Relaxed surfaces of Ca2Ni3O8 (C2/m)

Miller indices refer to the conventional cell with roughly a = 10.9 Å, b = 5.8 Å, c = 4.9 Å, beta = 109.5°. A slab's termination, or an adsorbate's site, needn't be the most stable one. Unless it was free, the lattice is the bulk crystal's, which may come from another functional.

A (310) slab with H added as an adsorbate (6 Ca, 1 H, 9 Ni and 24 O atoms, net moment 0.8 μB), relaxed in RPBE with the first 25 atoms held:
40
Lattice="5.0044 0 0 -1.8334 10.2719 0 0 0 23.8795" pbc="T T F"
O 4.855 0.526 6.871
O -0.716 7.313 6.878
O 3.401 6.178 7.018
Ni -1.34 9.05 7.105
O 2.302 1.684 7.371
Ca 3.231 3.695 7.381
Ni 3.185 0.132 7.801
O 2.042 8.671 7.912
O 0.197 3.22 8.207
Ca 1.283 6.591 8.197
Ni 0.733 1.387 8.389
O -0.28 9.887 8.485
O 2.248 4.599 9.124
O 4.214 0.729 9.304
Ni 0.691 3.908 9.919
O -0.177 5.697 9.856
O 1.318 2.145 10.056
Ca 3.155 8.886 10.2
O 2.222 6.835 10.455
Ni 3.171 5.185 10.69
O 4.12 3.535 10.924
Ca 3.187 1.484 11.179
O 0.02 8.225 11.324
O 1.514 4.673 11.523
Ni 0.647 6.462 11.46
O 2.147 9.624 12.063
O -0.932 5.773 12.248
O 1.623 0.43 12.806
Ni 0.625 8.956 12.964
O 1.195 7.152 13.134
O 4.25 1.658 13.411
Ca 0.086 3.807 13.395
Ni 3.155 10.213 13.55
O -0.915 8.731 14.028
Ca 3.229 6.698 14.13
Ni 2.635 1.261 14.228
O 1.951 2.806 14.401
O 1.523 9.806 14.468
O -0.639 5.072 15.15
H -0.792 4.617 15.989

A (310) slab (6 Ca, 9 Ni and 24 O atoms), relaxed in RPBE with the first 25 atoms held:
39
Lattice="5.0044 0 0 -1.8334 10.2719 0 0 0 23.8795" pbc="T T F"
O 4.855 0.526 6.871
O -0.716 7.313 6.878
O 3.401 6.178 7.018
Ni -1.34 9.05 7.105
O 2.302 1.684 7.371
Ca 3.231 3.695 7.381
Ni 3.185 0.132 7.801
O 2.042 8.671 7.912
O 0.197 3.22 8.207
Ca 1.283 6.591 8.197
Ni 0.733 1.387 8.389
O -0.28 9.887 8.485
O 2.248 4.599 9.124
O 4.214 0.729 9.304
Ni 0.691 3.908 9.919
O -0.177 5.697 9.856
O 1.318 2.145 10.056
Ca 3.155 8.886 10.2
O 2.222 6.835 10.455
Ni 3.171 5.185 10.69
O 4.12 3.535 10.924
Ca 3.187 1.484 11.179
O 0.02 8.225 11.324
O 1.514 4.673 11.523
Ni 0.647 6.462 11.46
O 2.131 9.64 12.078
O -0.91 5.77 12.254
O 1.621 0.479 12.896
Ni 0.607 8.981 12.992
Ca 0.052 3.778 13.177
O 1.144 7.147 13.171
O 4.313 1.693 13.462
Ni 3.161 10.23 13.575
Ca 3.111 6.666 14.003
O -0.959 8.682 14.011
Ni 2.693 1.323 14.271
O 2.968 4.191 14.393
O 2.06 3.061 14.453
O 1.492 9.844 14.509

A (310) slab with OH added as an adsorbate (6 Ca, 1 H, 9 Ni and 25 O atoms, net moment 3 μB), relaxed in r2SCAN+U with the first 12 atoms held:
41
Lattice="4.8753 0 0 -1.8004 10.0125 0 0 0 23.73" pbc="T T F"
O 4.623 0.717 6.842
O 3.242 6.071 6.814
O -0.689 7.046 6.86
Ni -1.33 8.918 7.012
O 2.128 1.669 7.232
Ca 3.091 3.56 7.341
Ni 3.063 0.204 7.746
O 1.947 8.5 7.922
O 0.184 3.264 8.163
Ca 1.223 6.499 8.24
Ni 0.659 1.425 8.334
O -0.355 9.731 8.511
O 2.218 4.564 9.067
O 4.068 0.837 9.289
Ni 0.679 3.875 9.83
O -0.198 5.628 9.788
O 1.326 2.181 9.919
Ca 3.059 8.792 10.118
O 2.179 6.719 10.424
Ni 3.091 5.099 10.62
O 4.02 3.478 10.808
Ca 3.053 1.462 11.13
O 0.04 8.055 11.202
O 1.481 4.574 11.424
Ni 0.626 6.336 11.371
O 2.121 9.417 12.055
O -0.896 5.659 12.153
O 1.517 0.427 12.611
Ni 0.561 8.767 12.837
Ca 0.034 3.679 13.034
O 1.101 6.978 13.034
O 3.985 1.669 13.374
Ni 3.014 10.007 13.536
O -0.977 8.422 13.776
Ca 2.993 6.46 13.929
O 2.757 4.095 14.105
Ni 2.431 1.247 14.246
O 1.412 9.516 14.363
O 1.873 3.033 14.469
O 0.844 0.658 15.113
H 0.339 1.44 15.372

A (310) slab with OH added as an adsorbate (6 Ca, 1 H, 9 Ni and 25 O atoms, net moment 5 μB), relaxed in r2SCAN+U with the first 12 atoms held:
41
Lattice="4.8753 0 0 -1.8004 10.0125 0 0 0 23.73" pbc="T T F"
O 4.623 0.717 6.842
O 3.242 6.071 6.814
O -0.689 7.046 6.86
Ni -1.33 8.918 7.012
O 2.128 1.669 7.232
Ca 3.091 3.56 7.341
Ni 3.063 0.204 7.746
O 1.947 8.5 7.922
O 0.184 3.264 8.163
Ca 1.223 6.499 8.24
Ni 0.659 1.425 8.334
O -0.355 9.731 8.511
O 2.206 4.554 9.074
O 4.068 0.842 9.276
Ni 0.67 3.866 9.839
O -0.218 5.626 9.796
O 1.324 2.169 9.935
Ca 3.061 8.766 10.084
O 2.148 6.712 10.424
Ni 3.071 5.1 10.627
O 4.004 3.477 10.821
Ca 3.087 1.43 11.154
O -0.004 8.059 11.257
O 1.473 4.568 11.44
Ni 0.602 6.34 11.381
O 2.153 9.421 11.951
O -0.94 5.671 12.176
O 1.712 0.525 12.822
Ni 0.686 8.779 12.867
Ca 0.021 3.712 13.004
O 1.127 6.958 13.011
O 4.176 1.684 13.484
Ni -1.718 9.986 13.537
Ca 3.047 6.705 13.938
O -0.76 8.516 13.964
O 2.048 3.439 14.287
Ni 2.656 1.151 14.396
O 1.629 9.344 14.374
O 3.025 4.308 14.481
O 1.92 1.295 16.021
H 1.412 2.1 16.166

A (310) slab with O added as an adsorbate (6 Ca, 9 Ni and 25 O atoms, net moment 2 μB), relaxed in r2SCAN+U with the first 12 atoms held:
40
Lattice="4.8753 0 0 -1.8004 10.0125 0 0 0 23.73" pbc="T T F"
O 4.623 0.717 6.842
O 3.242 6.071 6.814
O -0.689 7.046 6.86
Ni -1.33 8.918 7.012
O 2.128 1.669 7.232
Ca 3.091 3.56 7.341
Ni 3.063 0.204 7.746
O 1.947 8.5 7.922
O 0.184 3.264 8.163
Ca 1.223 6.499 8.24
Ni 0.659 1.425 8.334
O -0.355 9.731 8.511
O 2.212 4.564 9.072
O 4.074 0.834 9.29
Ni 0.673 3.876 9.834
O -0.206 5.634 9.799
O 1.321 2.184 9.922
Ca 3.063 8.787 10.11
O 2.167 6.719 10.429
Ni 3.08 5.103 10.625
O 4.006 3.482 10.802
Ca 3.058 1.45 11.115
O 0.03 8.047 11.226
O 1.474 4.574 11.437
Ni 0.62 6.333 11.384
O 2.137 9.397 12.051
O -0.915 5.664 12.165
O 1.545 0.419 12.586
Ni 0.586 8.766 12.844
Ca -0.021 3.676 13.025
O 1.112 6.968 13.048
O 3.999 1.665 13.342
Ni 4.845 0.016 13.527
O -0.94 8.454 13.824
Ca 3.012 6.497 13.957
Ni 2.443 1.228 14.223
O 2.801 4.086 14.239
O 1.852 3.059 14.289
O 1.44 9.519 14.365
O 0.871 0.701 15.011

A (310) slab with O added as an adsorbate (6 Ca, 9 Ni and 25 O atoms, net moment 4 μB), relaxed in r2SCAN+U with the first 12 atoms held:
40
Lattice="4.8753 0 0 -1.8004 10.0125 0 0 0 23.73" pbc="T T F"
O 4.623 0.717 6.842
O 3.242 6.071 6.814
O -0.689 7.046 6.86
Ni -1.33 8.918 7.012
O 2.128 1.669 7.232
Ca 3.091 3.56 7.341
Ni 3.063 0.204 7.746
O 1.947 8.5 7.922
O 0.184 3.264 8.163
Ca 1.223 6.499 8.24
Ni 0.659 1.425 8.334
O -0.355 9.731 8.511
O 2.211 4.561 9.067
O 4.071 0.842 9.281
Ni 0.672 3.868 9.834
O -0.224 5.646 9.805
O 1.328 2.176 9.927
Ca 3.054 8.775 10.106
O 2.128 6.717 10.421
Ni 3.068 5.108 10.624
O 4.013 3.502 10.821
Ca 3.103 1.463 11.152
O -0.032 8.03 11.288
O 1.478 4.564 11.428
Ni 0.591 6.319 11.376
O 2.057 9.391 11.961
O -0.959 5.668 12.177
O 1.624 0.475 12.738
Ni 0.597 8.804 12.899
O 1.246 6.945 13.025
Ca 0.103 3.772 13.081
O 4.233 1.712 13.339
Ni 3.077 9.991 13.495
O -0.897 8.478 13.933
O 0.791 6.132 14.102
Ca 3.174 6.485 14.147
Ni 2.624 1.289 14.24
O 2.04 3.147 14.429
O 1.499 9.491 14.393
O 3.051 4.026 14.597

A (310) slab with O2H added as an adsorbate (6 Ca, 1 H, 9 Ni and 26 O atoms, net moment 3 μB), relaxed in r2SCAN+U with the first 12 atoms held:
42
Lattice="4.8753 0 0 -1.8004 10.0125 0 0 0 23.73" pbc="T T F"
O 4.623 0.717 6.842
O 3.242 6.071 6.814
O -0.689 7.046 6.86
Ni -1.33 8.918 7.012
O 2.128 1.669 7.232
Ca 3.091 3.56 7.341
Ni 3.063 0.204 7.746
O 1.947 8.5 7.922
O 0.184 3.264 8.163
Ca 1.223 6.499 8.24
Ni 0.659 1.425 8.334
O -0.355 9.731 8.511
O 2.216 4.562 9.07
O 4.071 0.833 9.286
Ni 0.676 3.874 9.833
O -0.2 5.629 9.795
O 1.323 2.18 9.921
Ca 3.063 8.783 10.111
O 2.176 6.717 10.425
Ni 3.088 5.099 10.624
O 4.014 3.477 10.805
Ca 3.052 1.448 11.127
O 0.037 8.055 11.215
O 1.479 4.571 11.431
Ni 0.626 6.336 11.379
O 2.135 9.404 12.045
O -0.901 5.661 12.161
O 1.547 0.439 12.644
Ni 0.581 8.767 12.846
Ca 0.014 3.674 13.029
O 1.115 6.975 13.038
O 4.014 1.655 13.321
Ni 3.036 10.01 13.531
O -0.95 8.436 13.805
Ca 3.008 6.478 13.949
O 2.776 4.111 14.191
Ni 2.496 1.241 14.268
O 1.883 3.023 14.444
O 1.443 9.508 14.365
O 0.898 0.616 15.162
H 0.709 2.422 15.678
O 0.204 1.608 15.904

A (310) slab with O2H added as an adsorbate (6 Ca, 1 H, 9 Ni and 26 O atoms, net moment 3 μB), relaxed in r2SCAN+U with the first 12 atoms held:
42
Lattice="4.8753 0 0 -1.8004 10.0125 0 0 0 23.73" pbc="T T F"
O 4.623 0.717 6.842
O 3.242 6.071 6.814
O -0.689 7.046 6.86
Ni -1.33 8.918 7.012
O 2.128 1.669 7.232
Ca 3.091 3.56 7.341
Ni 3.063 0.204 7.746
O 1.947 8.5 7.922
O 0.184 3.264 8.163
Ca 1.223 6.499 8.24
Ni 0.659 1.425 8.334
O -0.355 9.731 8.511
O 2.212 4.567 9.06
O 4.072 0.829 9.291
Ni 0.673 3.877 9.828
O -0.203 5.637 9.789
O 1.326 2.183 9.92
Ca 3.073 8.779 10.109
O 2.17 6.724 10.422
Ni 3.086 5.102 10.612
O 4.01 3.479 10.791
Ca 3.052 1.448 11.133
O 0.03 8.059 11.254
O 1.473 4.589 11.421
Ni 0.625 6.335 11.379
O -0.906 5.644 12.148
O 2.14 9.363 12.057
O 1.573 0.417 12.733
Ni 0.594 8.749 12.892
Ca 0.039 3.659 13.042
O 1.135 6.942 13.045
O 4.194 1.578 13.23
Ni 3.04 9.925 13.546
O 2.335 3.245 13.781
O -0.92 8.363 13.88
Ca 3.026 6.412 13.962
Ni 2.66 1.425 14.203
O 1.42 9.523 14.4
O 3.14 4.136 14.547
O 0.612 0.305 15.365
H -0.525 9.585 15.376
O 1.347 1.503 15.484

A (310) slab with OH added as an adsorbate (6 Ca, 1 H, 9 Ni and 25 O atoms, net moment 5 μB), relaxed in r2SCAN+U with the first 12 atoms held:
41
Lattice="4.8753 0 0 -1.8004 10.0125 0 0 0 23.73" pbc="T T F"
O 4.623 0.717 6.842
O 3.242 6.071 6.814
O -0.689 7.046 6.86
Ni -1.33 8.918 7.012
O 2.128 1.669 7.232
Ca 3.091 3.56 7.341
Ni 3.063 0.204 7.746
O 1.947 8.5 7.922
O 0.184 3.264 8.163
Ca 1.223 6.499 8.24
Ni 0.659 1.425 8.334
O -0.355 9.731 8.511
O 2.207 4.565 9.065
O 4.072 0.834 9.285
Ni 0.673 3.869 9.829
O -0.212 5.628 9.791
O 1.33 2.179 9.921
Ca 3.068 8.783 10.116
O 2.156 6.716 10.434
Ni 3.074 5.1 10.617
O 3.999 3.477 10.788
Ca 3.075 1.429 11.149
O 0.039 8.054 11.21
O 1.48 4.562 11.438
Ni 0.608 6.334 11.381
O 2.182 9.405 12.053
O -0.94 5.657 12.167
O 1.579 0.45 12.643
Ni 0.618 8.781 12.848
Ca 0.001 3.679 12.964
O 1.094 6.949 13.034
O 4.073 1.7 13.329
Ni 4.857 0.019 13.552
O -0.886 8.483 13.83
Ca 3.015 6.633 13.927
Ni 2.446 1.239 14.291
O 1.943 3.312 14.415
O 1.508 9.425 14.365
O 2.932 4.2 14.468
O 0.758 0.699 15.167
H 0.208 1.474 15.339

A (310) slab with O added as an adsorbate (6 Ca, 9 Ni and 25 O atoms, net moment 6 μB), relaxed in r2SCAN+U with the first 12 atoms held:
40
Lattice="4.8753 0 0 -1.8004 10.0125 0 0 0 23.73" pbc="T T F"
O 4.623 0.717 6.842
O 3.242 6.071 6.814
O -0.689 7.046 6.86
Ni -1.33 8.918 7.012
O 2.128 1.669 7.232
Ca 3.091 3.56 7.341
Ni 3.063 0.204 7.746
O 1.947 8.5 7.922
O 0.184 3.264 8.163
Ca 1.223 6.499 8.24
Ni 0.659 1.425 8.334
O -0.355 9.731 8.511
O 2.207 4.565 9.066
O 4.074 0.834 9.283
Ni 0.673 3.871 9.832
O -0.212 5.627 9.793
O 1.33 2.181 9.918
Ca 3.068 8.78 10.109
O 2.153 6.716 10.438
Ni 3.074 5.099 10.62
O 4.003 3.48 10.795
Ca 3.077 1.436 11.138
O 0.02 8.044 11.224
O 1.48 4.558 11.441
Ni 0.605 6.331 11.387
O 2.172 9.394 12.037
O -0.941 5.655 12.169
O 1.579 0.45 12.604
Ni 0.617 8.788 12.848
Ca 0.002 3.681 12.987
O 1.087 6.954 13.043
O 4.06 1.704 13.312
Ni 4.858 0.037 13.524
Ca 3.024 6.658 13.914
O -0.874 8.521 13.87
Ni 2.43 1.245 14.279
O 1.961 3.331 14.363
O 2.941 4.222 14.432
O 1.513 9.449 14.354
O 0.766 0.766 15.038

A (310) slab with O2H added as an adsorbate (6 Ca, 1 H, 9 Ni and 26 O atoms, net moment 3 μB), relaxed in r2SCAN+U with the first 12 atoms held:
42
Lattice="4.8753 0 0 -1.8004 10.0125 0 0 0 23.73" pbc="T T F"
O 4.623 0.717 6.842
O 3.242 6.071 6.814
O -0.689 7.046 6.86
Ni -1.33 8.918 7.012
O 2.128 1.669 7.232
Ca 3.091 3.56 7.341
Ni 3.063 0.204 7.746
O 1.947 8.5 7.922
O 0.184 3.264 8.163
Ca 1.223 6.499 8.24
Ni 0.659 1.425 8.334
O -0.355 9.731 8.511
O 2.211 4.559 9.061
O 4.067 0.839 9.291
Ni 0.678 3.869 9.828
O -0.199 5.623 9.779
O 1.331 2.176 9.923
Ca 3.057 8.782 10.114
O 2.181 6.717 10.406
Ni 3.091 5.101 10.607
O 4.007 3.47 10.793
Ca 3.05 1.432 11.156
O 0.052 8.068 11.199
O 1.491 4.584 11.425
Ni 0.631 6.343 11.36
O 2.148 9.415 12.043
O -0.9 5.663 12.14
O 1.569 0.452 12.79
Ni 0.592 8.758 12.853
Ca 0.032 3.677 12.967
O 1.141 6.962 13.009
O 4.157 1.626 13.345
Ni 3.041 9.928 13.594
O -0.94 8.35 13.774
Ca 3.013 6.436 13.962
O 2.093 3.116 14.131
Ni 2.649 1.297 14.296
O 1.422 9.462 14.375
O 3.067 4.101 14.453
O 0.324 0.26 15.426
H 0.877 2.087 15.575
O 1.331 1.231 15.678
